Relaxed structures from a DFT study of these cases:
- a Ga dangling bond (backed by three N) with added OH near the interface of Al2SiO5 on GaN(0001)
- a Ga dangling bond (backed by three N) near the interface of Al2SiO5 on GaN(0001)

They can include metastable forms and reference structures, such as a clean host or a free molecule. Learned potentials proposed many of the starting structures, and made any amorphous part.

A periodic cell (Al30Ga75H4N75O77Si15), relaxed in r2SCAN:
276
Lattice="11.4785 0 0 -0.4415 11.47 0 0.5053 -0.5656 23.5528" pbc="T T T"
N 3.584 0.922 0.029
N 0.994 10.133 0.039
N 0.461 1.662 0.055
N 2.688 3.962 0.08
N 8.067 5.551 0.081
N 10.279 7.844 0.06
N 7.236 8.602 0.052
N 9.38 10.868 0.08
Ga 8.457 0.721 0.501
Ga 5.383 1.49 0.493
Ga 7.565 3.731 0.549
Ga 3.635 7.534 0.531
Ga 10.681 3.006 0.639
Ga 4.499 4.514 0.579
Ga 1.405 5.292 0.618
Ga 9.874 5.999 0.602
Ga 6.69 6.823 0.628
Ga 5.847 9.832 0.562
Ga 2.817 10.552 0.589
Ga 2.237 2.19 0.683
Ga 0.582 8.329 0.652
Ga 8.937 9.077 0.726
Ga -0.332 11.378 0.716
N 8.469 0.685 2.484
N 5.394 1.443 2.477
N 7.594 3.739 2.518
N 3.612 7.56 2.531
N 5.844 9.879 2.531
N 2.288 2.19 2.611
N 10.686 2.979 2.59
N 4.504 4.497 2.551
N 1.421 5.294 2.575
N 9.823 6.038 2.566
N 6.718 6.808 2.586
N 0.558 8.331 2.588
N 8.945 9.098 2.643
N 2.754 10.616 2.554
N -0.348 11.377 2.635
Ga 6.712 0.186 3.17
Ga 3.641 0.923 3.192
Ga 0.524 1.7 3.248
Ga 8.907 2.467 3.173
Ga 5.828 3.228 3.16
Ga 2.744 3.997 3.19
Ga 11.138 4.766 3.212
Ga 8.043 5.525 3.18
Ga 4.94 6.287 3.17
Ga 1.88 7.06 3.229
Ga 10.272 7.813 3.232
Ga 7.153 8.592 3.207
Ga 4.076 9.338 3.175
Ga 1.001 10.113 3.235
Ga 9.349 10.896 3.227
N 6.719 0.183 5.134
N 8.921 2.464 5.133
N 5.83 3.232 5.121
N 8.046 5.526 5.142
N 4.941 6.29 5.133
N 4.068 9.35 5.142
N 3.627 0.93 5.153
N 0.533 1.694 5.197
N 2.737 3.989 5.152
N 11.139 4.761 5.161
N 1.864 7.063 5.179
N 10.265 7.83 5.183
N 7.154 8.594 5.163
N 0.984 10.121 5.187
N 9.362 10.889 5.176
Ga 11.57 -0.09 5.833
Ga 8.482 0.691 5.796
Ga 5.388 1.456 5.774
Ga 2.308 2.209 5.808
Ga 10.684 2.979 5.788
Ga 7.594 3.737 5.764
Ga 4.505 4.509 5.768
Ga 1.427 5.272 5.795
Ga 9.815 6.038 5.78
Ga 6.703 6.798 5.767
Ga 3.638 7.568 5.795
Ga 0.553 8.342 5.83
Ga 8.922 9.099 5.801
Ga 5.824 9.867 5.786
Ga 2.752 10.618 5.818
N 5.378 1.465 7.723
N 10.692 2.981 7.74
N 7.597 3.736 7.721
N 4.495 4.51 7.723
N 1.429 5.278 7.745
N 9.827 6.044 7.727
N 6.696 6.796 7.722
N 3.637 7.565 7.744
N 5.819 9.872 7.742
N 11.561 -0.096 7.805
N 8.498 0.69 7.751
N 2.301 2.204 7.779
N 0.562 8.36 7.788
N 8.924 9.096 7.764
N 2.742 10.615 7.785
Ga 6.712 0.2 8.339
Ga 8.048 5.536 8.312
Ga 3.637 0.922 8.407
Ga 0.518 1.701 8.395
Ga 8.932 2.481 8.379
Ga 5.818 3.251 8.36
Ga 2.744 4.005 8.392
Ga 11.147 4.763 8.366
Ga 4.932 6.278 8.396
Ga 1.883 7.059 8.398
Ga 10.272 7.826 8.374
Ga 7.14 8.58 8.356
Ga 4.064 9.329 8.428
Ga 9.345 10.872 8.434
Ga 0.988 10.139 8.481
N 8.067 5.555 10.24
N 6.709 0.232 10.258
N 8.945 2.501 10.341
N 5.81 3.27 10.308
N 11.158 4.765 10.316
N 1.885 7.059 10.333
N 10.298 7.829 10.325
N 7.124 8.562 10.302
N 3.637 0.913 10.377
N 0.498 1.696 10.357
N 2.728 4.005 10.362
N 4.915 6.252 10.362
N 4.065 9.297 10.383
N 9.305 10.858 10.446
N 0.979 10.176 10.5
Ga 5.401 1.468 10.931
Ga 2.286 2.202 10.884
Ga 7.593 3.802 10.863
Ga 9.822 6.046 10.887
Ga 6.684 6.758 10.872
Ga 8.891 9.026 10.95
Ga 5.833 9.892 10.9
Ga 8.424 0.728 10.977
Ga 10.699 3.012 10.989
Ga 4.484 4.497 11.046
Ga 1.423 5.303 10.971
Ga 0.581 8.33 10.969
Ga 11.496 -0.053 11.066
Ga 3.627 7.526 11.125
Ga 2.819 10.595 11.128
H 8.111 7.654 12.615
O 6.049 10.403 12.588
O 2.256 2.073 12.745
O 7.515 3.863 12.715
O 9.781 5.61 12.712
O 6.895 6.475 12.686
O 8.837 8.309 12.664
O 8.365 1.163 12.824
O 5.453 1.822 12.787
O 0.949 8.193 12.777
O 11.111 0.392 12.91
O 11.131 3.146 12.887
O 4.149 4.163 12.916
O 1.177 5.459 12.869
O 3.558 7.078 12.901
O 3.344 10.432 12.885
Al 7.092 2.28 13.413
Al 0.649 1.779 13.53
Al 11.142 4.812 13.511
Al 3.875 2.234 13.607
Al 8.2 5.38 13.57
Al 2.141 6.662 13.803
Al 9.528 0.279 13.89
O 8.164 10.244 14.019
Si 6.497 10.143 14.08
Si 0.573 8.852 14.214
Al 6.376 7.034 14.345
Si 4.261 4.762 14.449
O 1.379 10.226 14.447
Si 2.918 10.794 14.386
Al 8.845 8.617 14.62
O 6.042 8.678 14.566
O 10.542 8.974 14.572
O 3.51 0.889 14.654
O 8.124 6.917 14.712
O 5.553 5.589 14.834
O 8.855 4.38 14.873
O 6.447 -0.242 15.136
O 7.084 2.432 15.079
O 4.081 3.251 15.138
O 2.942 5.513 15.11
O 1.175 7.558 15.098
O 0.858 1.743 15.197
O 11.238 5.246 15.277
O 9.771 0.886 15.448
O 3.58 10.269 15.855
Si 9.819 4.74 16.048
O 8.545 9.153 16.27
Al 0.098 6.778 16.44
Al 5.631 -0.369 16.648
Al 1.091 0.854 16.597
Si 6.692 2.453 16.585
Al 3.662 2.404 16.76
O 5.328 1.536 16.86
O 10.146 3.394 16.936
O 0.779 10.602 16.892
Al 9.519 1.38 17.028
O 1.77 3.526 17.029
Al 2.776 5.054 16.982
O 9.729 6.11 16.951
O 6.639 3.906 17.234
O 2.721 0.992 17.317
O 1.46 6.194 17.431
O 11.166 8.168 17.417
Al 2.679 10.647 17.403
O 7.795 1.614 17.525
O 4.031 3.904 17.738
O 3.89 6.624 17.699
O 6.705 6.777 17.712
Si 8.161 9.674 17.693
O 6.546 10.142 17.706
Al 0.258 3.253 17.797
O 11.332 1.4 17.917
Si 0.404 9.441 17.98
O 9.412 -0.306 18.125
Al 8.439 6.745 18.176
O 2.039 9.071 18.201
O 4.237 10.817 18.222
Si 5.326 6.905 18.518
Al 2.409 7.338 18.453
Al 5.578 4.094 18.595
O 8.469 8.459 18.734
Al 10.735 0.127 19.242
Al 5.487 10.067 19.197
O 11.256 10.195 19.229
O 11.331 4.097 19.273
O 8.826 5.321 19.251
O 4.995 8.315 19.272
Al 7.533 1.725 19.381
O 9.155 2.546 19.456
O 6.191 2.811 19.635
O 5.39 5.594 19.552
Si 9.733 4.098 19.687
O 7.139 0.058 19.939
O 2.064 6.97 20.057
O 10.661 0.89 20.898
O 5.365 10.032 21.071
O 1.744 -0.371 21.305
O 7.644 1.951 21.343
O 1.405 2.558 21.293
O 10.062 3.821 21.321
O 2.325 4.721 21.291
O 9.385 7.302 21.292
O 6.357 7.494 21.349
O 8.054 9.844 21.347
O 4.599 2.603 21.414
O 2.935 9.054 21.359
Al 9.417 2.132 21.542
Si 6.229 2.925 21.514
Al 0.44 4.227 21.513
O 6.692 4.468 21.497
Al 5.67 5.872 21.502
O 0.271 6.02 21.462
Si 2.422 6.348 21.492
O 4.054 6.682 21.499
Al 4.613 8.444 21.517
O 0.235 8.645 21.454
Si 6.772 10.799 21.472
Al 0.816 0.984 21.75
Al 7.931 8.131 21.707
Al 3.037 3.198 21.786
Si 1.522 9.591 21.814
Si 10.871 7.314 21.853
H 4.039 0.356 22.56
H 8.536 4.994 22.614
H 9.887 10.224 22.614
N 7.182 -0.346 23.251
N 9.458 1.927 23.435
N 6.308 2.689 23.419
N 2.312 6.519 23.365
N 11.686 4.165 23.491
N 5.471 5.713 23.528
N 4.63 8.738 23.49

A periodic cell (Al30Ga75H4N75O77Si15), relaxed in r2SCAN:
276
Lattice="11.4785 0 0 -0.4415 11.47 0 0.5053 -0.5656 23.5528" pbc="T T T"
N 3.582 0.924 0.028
N 7.233 8.604 0.049
N 0.992 10.133 0.043
N 0.458 1.667 0.061
N 2.686 3.964 0.075
N 8.062 5.554 0.082
N 10.276 7.846 0.059
N 9.377 10.871 0.079
Ga 8.454 0.723 0.502
Ga 5.38 1.493 0.491
Ga 3.627 7.536 0.522
Ga 10.68 3.012 0.64
Ga 7.56 3.735 0.554
Ga 4.495 4.517 0.576
Ga 1.402 5.295 0.608
Ga 9.871 6 0.596
Ga 6.684 6.825 0.624
Ga 5.842 9.833 0.557
Ga 2.815 10.554 0.587
Ga 2.236 2.194 0.682
Ga 0.581 8.327 0.65
Ga 8.933 9.079 0.723
Ga -0.334 11.38 0.715
N 8.466 0.686 2.484
N 5.392 1.444 2.476
N 7.59 3.74 2.52
N 4.503 4.498 2.549
N 3.61 7.561 2.526
N 5.842 9.88 2.527
N 2.287 2.192 2.609
N 10.684 2.981 2.59
N 1.419 5.294 2.569
N 9.82 6.038 2.562
N 6.715 6.809 2.582
N 0.556 8.331 2.586
N 8.942 9.099 2.64
N 2.753 10.617 2.553
N -0.35 11.378 2.635
Ga 6.71 0.186 3.169
Ga 3.639 0.925 3.19
Ga 0.523 1.702 3.245
Ga 8.906 2.467 3.172
Ga 5.825 3.228 3.16
Ga 2.742 3.998 3.187
Ga 11.138 4.768 3.208
Ga 8.04 5.526 3.177
Ga 4.938 6.288 3.167
Ga 1.879 7.059 3.224
Ga 10.269 7.813 3.226
Ga 7.15 8.592 3.201
Ga 4.075 9.338 3.171
Ga 0.999 10.114 3.231
Ga 9.346 10.897 3.223
N 6.718 0.182 5.135
N 8.92 2.462 5.133
N 5.828 3.229 5.122
N 8.042 5.524 5.139
N 4.941 6.289 5.131
N 4.069 9.349 5.139
N 3.627 0.931 5.152
N 0.534 1.696 5.194
N 2.737 3.989 5.15
N 11.14 4.76 5.157
N 1.865 7.062 5.174
N 10.262 7.829 5.177
N 7.152 8.592 5.157
N 0.984 10.121 5.182
N 9.36 10.891 5.171
Ga 11.568 -0.089 5.825
Ga 8.48 0.69 5.797
Ga 5.387 1.454 5.776
Ga 2.308 2.209 5.808
Ga 10.684 2.979 5.786
Ga 7.593 3.735 5.762
Ga 4.504 4.508 5.767
Ga 1.428 5.272 5.792
Ga 9.812 6.034 5.771
Ga 6.703 6.798 5.765
Ga 3.638 7.567 5.793
Ga 0.552 8.341 5.82
Ga 8.918 9.101 5.79
Ga 5.825 9.865 5.786
Ga 2.754 10.618 5.81
N 5.378 1.458 7.728
N 10.693 2.981 7.739
N 7.596 3.73 7.719
N 4.497 4.508 7.724
N 1.432 5.277 7.743
N 9.825 6.034 7.715
N 6.698 6.795 7.722
N 3.639 7.562 7.744
N 5.823 9.866 7.743
N 11.558 -0.093 7.794
N 8.498 0.687 7.754
N 2.302 2.203 7.782
N 0.559 8.358 7.777
N 8.919 9.099 7.75
N 2.748 10.613 7.776
Ga 6.714 0.193 8.344
Ga 8.047 5.53 8.307
Ga 10.26 7.82 8.345
Ga 3.636 0.917 8.408
Ga 0.518 1.699 8.394
Ga 8.934 2.478 8.379
Ga 5.818 3.246 8.359
Ga 2.747 4.006 8.393
Ga 11.149 4.763 8.362
Ga 4.936 6.275 8.396
Ga 1.882 7.06 8.389
Ga 7.146 8.577 8.363
Ga 4.068 9.328 8.424
Ga 9.348 10.867 8.432
Ga 0.988 10.144 8.457
N 8.065 5.542 10.234
N 6.713 0.22 10.267
N 8.951 2.494 10.344
N 5.811 3.259 10.309
N 11.167 4.765 10.313
N 1.88 7.069 10.329
N 10.272 7.816 10.279
N 7.138 8.558 10.316
N 3.634 0.904 10.384
N 0.498 1.696 10.358
N 2.733 4.009 10.367
N 4.922 6.248 10.364
N 4.076 9.297 10.379
N 9.312 10.85 10.448
N 0.979 10.185 10.459
Ga 5.4 1.458 10.922
Ga 2.285 2.204 10.882
Ga 7.594 3.792 10.861
Ga 9.821 6.041 10.87
Ga 6.695 6.754 10.878
Ga 0.546 8.343 10.901
Ga 5.842 9.882 10.914
Ga 8.432 0.719 10.972
Ga 10.705 3.015 10.992
Ga 1.429 5.314 10.973
Ga 8.906 9.017 10.965
Ga 11.503 -0.056 11.066
Ga 4.492 4.491 11.051
Ga 3.626 7.528 11.108
Ga 2.807 10.575 11.119
O 6.101 10.343 12.613
O 2.251 2.076 12.741
O 7.504 3.837 12.715
O 9.773 5.59 12.689
O 6.929 6.473 12.684
H 8.252 7.634 12.663
O 0.624 8.295 12.7
O 8.961 8.307 12.702
O 8.356 1.136 12.826
O 5.45 1.769 12.787
O 11.112 0.389 12.922
O 11.142 3.157 12.889
O 4.183 4.128 12.927
O 1.209 5.464 12.879
O 3.567 7.082 12.878
O 3.263 10.308 12.888
Al 7.084 2.251 13.41
Al 0.649 1.786 13.539
Al 11.147 4.835 13.503
Al 3.867 2.152 13.604
Al 8.205 5.343 13.569
Al 9.526 0.291 13.897
Al 2.302 6.493 13.871
O 8.25 10.198 14.05
Si 6.562 10.1 14.106
Si 0.593 8.711 14.221
Al 6.399 7.006 14.343
Si 2.837 10.705 14.383
Si 4.363 4.647 14.476
O 1.275 10.153 14.476
O 3.443 0.802 14.606
O 6.083 8.648 14.609
O 8.132 6.88 14.723
Al 8.908 8.529 14.695
O 5.633 5.52 14.823
O 8.886 4.36 14.868
O 10.666 8.343 14.936
O 1.437 7.533 15.026
O 6.497 -0.272 15.143
O 7.093 2.415 15.075
O 4.145 3.143 15.137
O 3.046 5.403 15.136
O 0.863 1.755 15.207
O 11.229 5.317 15.248
O 9.778 0.897 15.454
O 3.555 10.228 15.844
Si 9.832 4.787 16.043
Al 11.516 6.941 16.309
O 8.596 9.178 16.297
Al 5.647 -0.39 16.637
Al 1.106 0.882 16.618
Si 6.71 2.441 16.584
Al 3.7 2.402 16.799
O 5.353 1.513 16.864
O 10.171 3.448 16.945
O 9.69 6.156 16.933
O 0.77 10.626 16.925
Al 9.541 1.402 17.034
Al 2.767 5.068 17
O 1.784 3.53 17.065
O 6.65 3.898 17.22
O 2.745 0.995 17.317
O 1.423 6.227 17.329
Al 2.689 10.645 17.399
O 7.817 1.619 17.526
O 11.223 8.162 17.554
O 4.055 3.916 17.727
O 3.856 6.628 17.712
O 6.679 6.778 17.711
Si 8.177 9.684 17.717
O 6.562 10.142 17.71
Al 0.261 3.296 17.817
O 11.333 1.433 17.925
Si 0.421 9.48 18.045
O 9.425 -0.296 18.144
Al 8.421 6.746 18.173
O 2.059 9.109 18.238
O 4.253 10.812 18.202
Al 2.331 7.341 18.41
Si 5.3 6.911 18.522
Al 5.602 4.109 18.59
O 8.454 8.456 18.748
O 8.814 5.32 19.244
Al 5.493 10.069 19.195
Al 10.734 0.168 19.258
O 11.337 4.11 19.314
O 4.998 8.322 19.281
O 11.277 10.256 19.28
Al 7.543 1.729 19.384
O 9.166 2.55 19.45
O 6.201 2.818 19.628
O 5.382 5.598 19.552
Si 9.725 4.106 19.695
O 7.141 0.063 19.942
O 2.053 6.956 20.025
O 10.66 0.91 20.918
O 5.357 10.039 21.069
O 1.762 -0.361 21.327
O 7.647 1.962 21.341
O 1.409 2.559 21.288
O 10.042 3.836 21.331
O 2.321 4.724 21.281
O 9.384 7.298 21.292
O 8.048 9.842 21.346
O 4.601 2.61 21.405
O 6.351 7.495 21.351
O 2.923 9.039 21.356
Si 6.229 2.932 21.512
Al 0.437 4.231 21.489
O 6.69 4.475 21.494
Al 5.659 5.874 21.5
O 0.281 6.032 21.465
Si 2.407 6.354 21.471
O 4.042 6.684 21.488
Al 4.607 8.444 21.503
O 0.228 8.655 21.454
Si 6.768 10.799 21.472
Al 9.415 2.144 21.56
Al 7.927 8.128 21.703
Al 0.821 0.99 21.758
Al 3.037 3.204 21.78
Si 1.52 9.594 21.819
Si 10.869 7.32 21.852
H 4.034 0.357 22.56
H 8.53 4.993 22.614
H 9.884 10.227 22.613
N 7.18 -0.343 23.25
N 9.453 1.931 23.445
N 6.305 2.692 23.417
N 2.308 6.521 23.357
N 11.682 4.167 23.481
N 5.465 5.715 23.524
N 4.627 8.741 23.484

A periodic cell (Al30Ga75H4N75O77Si15), relaxed in r2SCAN:
276
Lattice="11.4785 0 0 -0.4415 11.47 0 0.5053 -0.5656 23.5528" pbc="T T T"
N 3.593 0.943 0.03
N 1.013 10.156 0.044
N 0.472 1.686 0.05
N 2.712 3.98 0.083
N 8.093 5.58 0.061
N 10.304 7.872 0.069
N 9.392 10.905 0.061
Ga 8.461 0.757 0.465
Ga 5.389 1.516 0.495
Ga 7.582 3.765 0.528
Ga 3.654 7.546 0.538
Ga 5.883 9.835 0.511
Ga 10.689 3.022 0.64
Ga 4.527 4.537 0.576
Ga 1.438 5.316 0.64
Ga 9.885 6.036 0.614
Ga 6.722 6.887 0.569
Ga 2.837 10.572 0.592
Ga 2.248 2.211 0.684
Ga 0.603 8.353 0.664
Ga 8.913 9.104 0.663
Ga -0.323 11.399 0.707
N 8.475 0.722 2.459
N 5.4 1.475 2.476
N 7.603 3.772 2.502
N 3.626 7.584 2.536
N 5.857 9.904 2.503
N 2.3 2.219 2.611
N 10.694 3.009 2.587
N 4.519 4.525 2.551
N 1.437 5.32 2.59
N 9.833 6.067 2.57
N 6.732 6.842 2.553
N 0.573 8.357 2.595
N 8.951 9.129 2.605
N 2.77 10.643 2.555
N -0.336 11.405 2.628
Ga 6.719 0.208 3.144
Ga 3.652 0.951 3.192
Ga 0.534 1.731 3.237
Ga 8.913 2.499 3.157
Ga 5.842 3.255 3.156
Ga 2.762 4.023 3.194
Ga 11.148 4.796 3.212
Ga 8.047 5.56 3.166
Ga 4.963 6.317 3.159
Ga 1.895 7.089 3.237
Ga 10.275 7.852 3.214
Ga 7.164 8.622 3.18
Ga 4.097 9.365 3.164
Ga 1.015 10.141 3.228
Ga 9.351 10.924 3.196
N 6.717 0.21 5.115
N 8.925 2.503 5.118
N 5.836 3.259 5.123
N 8.048 5.56 5.136
N 4.953 6.323 5.13
N 7.16 8.624 5.145
N 4.08 9.379 5.14
N 3.636 0.961 5.156
N 0.545 1.737 5.183
N 2.749 4.024 5.157
N 11.146 4.796 5.163
N 1.873 7.095 5.187
N 10.27 7.862 5.17
N 0.999 10.148 5.178
N 9.366 10.928 5.153
Ga 11.586 -0.052 5.794
Ga 8.474 0.73 5.762
Ga 5.397 1.482 5.776
Ga 2.319 2.242 5.804
Ga 10.688 3.012 5.777
Ga 7.599 3.772 5.758
Ga 4.517 4.544 5.769
Ga 1.435 5.305 5.796
Ga 9.816 6.073 5.772
Ga 6.711 6.835 5.763
Ga 3.649 7.599 5.796
Ga 0.554 8.373 5.823
Ga 8.926 9.134 5.772
Ga 5.836 9.897 5.78
Ga 2.764 10.647 5.814
N 8.472 0.741 7.711
N 5.384 1.487 7.736
N 10.692 3.018 7.732
N 7.595 3.771 7.719
N 4.505 4.549 7.73
N 9.821 6.079 7.728
N 6.701 6.835 7.727
N 8.927 9.141 7.734
N 5.83 9.897 7.747
N 11.591 -0.047 7.751
N 2.315 2.243 7.777
N 1.433 5.314 7.751
N 3.64 7.598 7.752
N 0.552 8.391 7.789
N 2.754 10.644 7.786
Ga 8.04 5.565 8.314
Ga 9.362 10.947 8.33
Ga 6.714 0.218 8.358
Ga 3.638 0.953 8.412
Ga 0.529 1.74 8.377
Ga 8.931 2.512 8.363
Ga 5.818 3.278 8.359
Ga 2.753 4.043 8.392
Ga 11.147 4.8 8.358
Ga 4.94 6.317 8.411
Ga 1.881 7.1 8.399
Ga 10.255 7.866 8.361
Ga 7.159 8.615 8.357
Ga 4.075 9.36 8.433
Ga 0.989 10.177 8.458
N 8.049 5.565 10.25
N 6.705 0.229 10.306
N 0.513 1.747 10.332
N 8.942 2.527 10.333
N 5.802 3.288 10.315
N 11.154 4.808 10.318
N 1.868 7.112 10.343
N 10.243 7.871 10.334
N 7.171 8.601 10.324
N 9.339 10.985 10.259
N 3.632 0.943 10.396
N 2.737 4.051 10.366
N 4.928 6.301 10.383
N 4.081 9.327 10.394
N 0.977 10.207 10.472
Ga 8.925 9.194 10.846
Ga 8.459 0.743 10.933
Ga 5.399 1.493 10.936
Ga 2.282 2.248 10.891
Ga 7.583 3.803 10.863
Ga 9.8 6.074 10.857
Ga 6.713 6.809 10.911
Ga 0.539 8.38 10.949
Ga 11.498 -0.013 11.042
Ga 10.701 3.038 10.965
Ga 1.427 5.348 10.962
Ga 5.844 9.896 10.952
Ga 4.495 4.535 11.053
Ga 3.616 7.561 11.134
Ga 2.806 10.611 11.115
O 9.443 9.739 12.565
O 7.574 3.741 12.717
O 9.747 5.71 12.71
O 6.815 6.386 12.698
O 6.262 10.011 12.68
O 8.367 0.894 12.83
O 5.476 1.743 12.82
O 2.232 2.125 12.754
O 0.608 8.197 12.763
O 11.169 0.445 12.86
O 11.096 3.204 12.868
O 4.176 4.128 12.918
O 1.198 5.475 12.87
O 3.504 7.128 12.915
O 3.304 10.347 12.887
H 9.753 9.018 13.13
Al 7.17 2.126 13.416
Al 0.604 1.828 13.523
Al 11.13 4.874 13.452
Al 8.146 5.372 13.506
Al 3.863 2.145 13.6
Al 9.562 -0.168 13.76
Al 2.214 6.547 13.887
Al 6.294 6.966 14.329
Si 0.473 8.739 14.254
Si 6.393 9.889 14.252
O 1.263 10.135 14.429
Si 2.818 10.706 14.373
Si 4.311 4.646 14.468
O 3.381 0.807 14.61
O 8.029 9.885 14.572
O 8.054 6.945 14.69
O 5.756 8.509 14.793
O 10.442 8.684 14.804
O 8.755 4.43 14.853
O 5.6 5.465 14.86
O 6.288 -0.349 15.104
O 7.238 2.262 15.1
O 4.105 3.139 15.133
O 2.999 5.426 15.129
O 1.195 7.489 15.093
O 0.758 1.78 15.213
O 11.216 5.228 15.23
O 9.819 0.552 15.342
Al 8.769 8.429 15.262
O 3.472 10.209 15.851
Si 9.785 4.745 15.971
Al 1.009 0.744 16.516
Al 0.092 6.728 16.473
Si 6.711 2.357 16.574
Al 5.098 11.054 16.646
Al 9.526 1.517 16.69
O 10.125 3.31 16.723
O 5.324 1.474 16.846
Al 3.595 2.378 16.782
O 9.734 6.077 16.917
O 0.712 10.507 16.863
O 1.824 3.475 16.997
Al 2.814 5.028 17.012
O 8.577 8.522 16.985
O 6.657 3.821 17.191
O 2.638 0.936 17.271
O 1.474 6.148 17.417
Al 2.612 10.607 17.392
O 7.882 1.545 17.489
O 11.184 8.076 17.544
Al 0.244 3.183 17.64
O 4.06 3.864 17.733
O 3.874 6.573 17.686
O 6.658 6.746 17.697
O 11.21 1.331 17.796
O 6.494 10.035 17.773
Si 0.396 9.399 18.03
Al 8.393 6.815 18.15
Si 8.034 9.54 18.141
O 2.032 9.046 18.21
O 4.168 10.8 18.208
Al 2.409 7.312 18.448
O 8.883 10.91 18.395
Si 5.293 6.882 18.525
Al 5.617 4.079 18.571
O 11.27 4.124 19.012
Al 10.698 0.118 19.232
O 8.822 5.37 19.211
Al 5.375 10.055 19.233
O 11.306 10.234 19.247
O 4.908 8.29 19.255
O 8.115 8.345 19.299
Al 7.564 1.713 19.359
O 9.134 2.605 19.472
O 5.375 5.566 19.544
O 6.225 2.805 19.612
Si 9.758 4.148 19.617
O 7.025 0.088 19.923
O 2.08 6.964 20.049
O 10.687 0.931 20.861
O 5.375 10.006 21.083
O 10.175 3.869 21.241
O 1.775 -0.346 21.314
O 7.666 1.935 21.337
O 1.421 2.584 21.305
O 2.346 4.727 21.311
O 9.449 7.281 21.289
O 6.343 7.5 21.322
Al 7.966 8.193 21.311
O 8.083 9.97 21.344
O 4.622 2.601 21.395
O 2.95 9.06 21.356
Al 9.447 2.189 21.488
Si 6.253 2.925 21.501
O 6.708 4.47 21.477
Al 5.678 5.875 21.504
O 0.357 6.05 21.502
Si 2.411 6.358 21.502
O 4.05 6.676 21.507
Al 4.621 8.425 21.548
O 0.261 8.668 21.452
Si 6.753 10.853 21.467
Al 0.489 4.248 21.62
Al 0.828 1.004 21.741
Al 3.068 3.207 21.789
Si 1.546 9.614 21.821
Si 10.913 7.333 21.872
H 4.045 0.377 22.562
H 8.579 5.039 22.593
H 9.892 10.265 22.594
N 7.17 -0.312 23.245
N 9.479 1.971 23.397
N 6.325 2.708 23.407
N 2.331 6.537 23.385
N 11.705 4.192 23.532
N 5.493 5.73 23.521
N 7.756 8.07 23.485
N 4.639 8.749 23.498
